Relaxed structures: Bi3Ta on amorphous SiO2

The learned potential PET-MAD made the oxide and the electrode by melting and quenching. DFT then relaxed the atoms toward forces of 0.1 eV/Å.

A periodic stack of oxide and electrode (Bi29O68Si34Ta10), relaxed in r2SCAN:
141
Lattice="10.5 0 0 0 10.5 0 0 0 27.1708" pbc="T T T"
O 6.328 7.141 0.073
O 4.751 5.005 0.324
Si 3.003 8.11 0.417
Si 4.67 3.454 0.777
O 8.866 3.578 0.837
O 6.198 2.944 0.893
Si 10.252 4.441 0.909
Si 5.331 6.337 1.045
O 1.095 3.553 1.122
O 6.645 9.618 1.088
O 4.09 7.333 1.331
O 2.254 9.202 1.325
Si 7.634 2.88 1.646
O 8 1.323 1.822
O 1.993 1.267 1.928
O 3.684 3.357 2.069
Si 2.126 2.854 2.156
O 10.069 5.439 2.168
O 6.186 5.892 2.348
Si 7.467 10.365 2.262
Si 2.059 10.265 2.508
O 8.724 9.417 2.579
O 7.367 3.611 3.076
O 0.701 9.908 3.282
O 6.52 0.047 3.554
O 1.692 3.275 3.646
Si 6.877 5.079 3.572
O 3.281 10.215 3.572
Si 9.812 5.989 3.661
O 10.178 7.544 3.685
Si 9.872 9.105 3.663
O 8.243 5.805 4.083
O 4.298 7.201 4.283
O 9.939 1.612 4.703
O 5.716 4.952 4.719
O 0.373 5.306 4.682
Si 1.578 4.26 4.912
Si 6.216 0.026 5.138
O 9.338 9.561 5.128
Si 3.342 0.065 5.154
O 3.027 4.945 5.21
Si 4.4 5.803 5.166
O 4.795 0.791 5.413
O 2.029 0.911 5.535
O 5.977 8.971 5.603
Si 9.104 0.561 5.692
Si 4.602 8.095 5.651
Si 0.663 1.731 5.845
O 7.498 0.716 5.899
O 3.401 9.144 5.963
O 1.102 3.266 6.115
O 4.661 6.706 6.551
O 10.161 0.932 6.924
Bi 2.629 1.096 8.837
Bi 0.797 3.345 9.372
Bi 6.731 6.806 9.698
Bi 9.835 9.568 9.822
Bi 4.966 2.673 9.892
Bi 8.617 2.071 10.19
Bi 3.791 5.715 10.234
Bi 0.066 6.537 10.582
Bi 2.924 9.085 10.81
Bi 6.257 9.659 10.801
Ta 0.893 1.039 11.469
Bi 7.93 5.063 12.018
Ta 8.301 8.024 12.24
Bi 3.659 1.654 12.485
Bi 1.103 3.84 12.46
Ta 0.503 8.747 12.544
Ta 9.025 0.198 12.597
Ta 2.287 6.655 12.83
Bi 6.831 1.964 13.184
Bi 4.516 4.774 13.229
Bi 4.115 8.563 13.831
Ta 10.072 6.183 13.879
Ta 6.881 9.647 14.038
Bi 0.906 0.501 14.397
Bi 7.071 6.702 14.745
Bi 9.298 3.602 14.921
Ta 9.331 8.771 14.989
Ta 1.436 7.885 15.224
Bi 2.232 4.897 15.409
Ta 8.639 0.95 15.681
Bi 5.278 1.091 15.8
Bi 6.728 3.581 16.737
Bi 9.732 6.411 16.983
Bi 7.106 9.109 17.079
Bi 3.286 9.185 17.15
Bi 0.16 2.289 17.592
Bi 0.048 9.636 17.572
Bi 2.295 6.504 17.963
Bi 7.953 1.581 18.611
O 10.061 7.399 20.125
O 0.461 1.984 20.768
O 10.457 4.759 20.911
O 1.176 9.748 21.087
Si 9.936 6.238 21.324
Si 0.11 8.49 21.263
Si 10.335 3.273 21.581
Si 1.077 0.782 21.717
O 8.787 2.969 21.836
O 9.247 9.167 21.821
O 8.445 6.096 21.964
O 2.419 1.512 22.31
O 0.415 7.199 22.285
O 6.221 2.821 22.442
O 3.278 6.826 22.483
O 6.077 7.242 22.618
O 7.856 0.607 22.681
Si 7.709 2.195 22.737
O 3.074 4.21 22.944
O 0.028 0.623 22.955
O 0.651 3.339 22.99
Si 9.169 10.24 23.016
Si 7.377 6.41 23.15
Si 2.186 2.869 23.232
Si 4.61 7.365 23.306
Si 3.004 5.674 23.662
O 6.743 5.088 23.805
O 4.41 8.876 23.828
Si 6.331 3.557 23.929
O 7.701 2.716 24.307
O 8.12 7.189 24.342
O 4.342 6.217 24.483
O 9.132 9.591 24.468
O 2.529 2.431 24.744
O 1.746 5.695 24.682
O 5.056 3.248 24.831
O 4.433 0.649 25.09
Si 9.074 8.161 25.2
Si 4.658 9.57 25.266
Si 3.988 2.158 25.381
O 0.038 7.537 25.351
O 6.184 9.294 25.714
Si 0.954 6.355 25.947
O 3.675 8.924 26.364
O 0.01 5.271 26.707
O 8.466 8.443 26.67
O 3.894 2.46 26.945
O 1.978 7.005 27.011
Si 6.899 8.63 27.004

A periodic stack of oxide and electrode (Bi29O68Si34Ta10), relaxed in r2SCAN:
141
Lattice="10.5 0 0 0 10.5 0 0 0 27.9272" pbc="T T T"
O 5.473 1.739 0.092
O 8.42 8.607 0.743
Si 9.815 7.779 0.838
Si 6.921 9.105 1.017
O 3.405 0.478 1.072
O 0.293 8.888 1.449
Si 6.018 1.547 1.597
O 6.768 0.116 1.687
O 10.054 6.446 1.764
O 6.411 7.941 1.997
O 6.646 2.967 2.172
O 1.239 0.571 2.255
O 4.367 4.605 2.434
O 2.193 6.261 2.361
Si 2.826 0.912 2.567
O 4.697 1.833 2.644
Si 0.263 9.903 2.688
Si 0.655 5.87 2.829
Si 5.261 3.382 3.008
O 0.618 4.256 2.997
O 9.301 0.003 3.165
Si 3.551 5.845 3.159
O 2.395 2.345 3.305
O 4.595 7.035 3.455
Si 6.12 7.565 3.515
O 3.369 10.279 3.631
Si 1.05 3.011 3.958
O 0.83 9.132 3.994
O 10.169 2.198 4.234
O 0.284 6.463 4.285
O 7.107 6.483 4.266
O 6.347 8.926 4.379
Si 9.21 0.919 4.53
O 5.47 3.654 4.561
O 3.037 5.426 4.612
O 7.658 1.331 4.921
Si 3.646 10.266 5.227
O 4.777 0.964 5.376
O 1.597 3.425 5.444
Si 0.734 9.543 5.555
O 9.954 0.056 5.719
Si 6.324 1.198 5.909
Si 2.477 4.694 5.92
Si 7.437 6.336 5.879
Si 0.141 6.608 5.884
O 2.158 10.278 5.94
Si 6.035 8.941 5.982
O 4.398 8.995 5.965
Si 5.459 3.928 6.168
O 9.044 6.236 6.194
O 0.438 8.148 6.343
O 6.555 5.092 6.446
O 1.333 5.69 6.588
O 6.764 7.646 6.612
O 3.911 4.262 6.663
O 6.625 10.287 6.681
O 6.126 2.56 6.783
Bi 3.442 7.738 9.117
Bi 4.909 0.33 9.597
Bi 8.068 9.703 9.715
Bi 1.751 10.201 10.324
Bi 6.457 7.159 10.46
Bi 2.293 2.893 10.557
Bi 2.048 6.294 11.221
Bi 5.5 3.052 11.25
Ta 4.208 8.789 11.819
Ta 6.34 0.046 12.06
Bi 8.578 6.054 12.359
Ta 3.558 1.03 12.516
Bi 9.05 9.214 12.548
Bi 8.308 2.22 12.708
Bi 1.665 9.354 13.473
Ta 6.42 7.985 13.604
Bi 2.443 3.463 13.824
Bi 3.598 6.758 14.001
Ta 5.53 2.14 14.159
Bi 6.394 4.964 14.438
Ta 4.549 9.758 14.52
Ta 7.405 10.401 14.76
Ta 2.788 1.001 15.377
Bi 9.934 4.381 15.438
Bi 10.153 1.08 15.528
Bi 9.308 8.194 15.922
Ta 7.584 2.583 15.965
Bi 4.072 3.631 16.522
Bi 5.854 8.262 16.617
Bi 2.467 8.652 16.615
Ta 5.412 0.984 16.704
Bi 7.979 5.518 17.524
Bi 8.239 10.484 17.824
Bi 0.936 3.611 18.131
Bi 2.699 0.772 18.327
Bi 6.495 2.993 18.82
Bi 5.464 0.105 19.493
Bi 9.882 5.33 20.024
Bi 9.381 2.4 20.055
O 9.759 9.035 20.46
O 2.094 8.111 20.985
O 7.657 7.548 21.252
Si 0.692 8.863 21.327
O 4.9 7.965 21.521
O 1.159 10.396 21.533
O 3.367 5.927 21.686
Si 8.868 8.521 21.773
O 5.947 5.571 21.948
Si 3.335 7.534 21.869
Si 6.265 7.176 22.029
O 1.751 2.279 22.415
O 10.317 8.093 22.516
Si 4.499 5.171 22.587
O 4 3.644 22.655
Si 1.248 0.806 22.84
O 8.136 9.457 22.908
Si 2.558 3.329 23.346
O 3.077 7.86 23.45
O 6.538 7.567 23.582
O 1.677 4.668 23.675
O 10.395 0.751 23.796
O 2.146 0.067 24.018
O 4.514 5.799 24.096
Si 7.434 8.76 24.222
Si 3.674 7.041 24.74
O 2.835 2.631 24.769
Si 0.827 0.102 25.018
O 0.051 6.359 24.982
Si 1.312 5.342 25.129
O 6.43 9.706 25.078
O 8.562 8.117 25.192
O 0.434 9.131 25.532
O 2.515 6.325 25.618
Si 10.059 7.751 25.691
O 4.493 8.027 25.716
Si 1.943 2.608 26.119
O 0.992 1.266 26.151
O 1.159 4.053 26.155
Si 5.285 9.355 26.197
O 4.223 0.065 26.462
O 3.023 2.397 27.295
O 10.137 7.364 27.253
O 6.051 9.073 27.593
Si 3.991 1.149 27.656
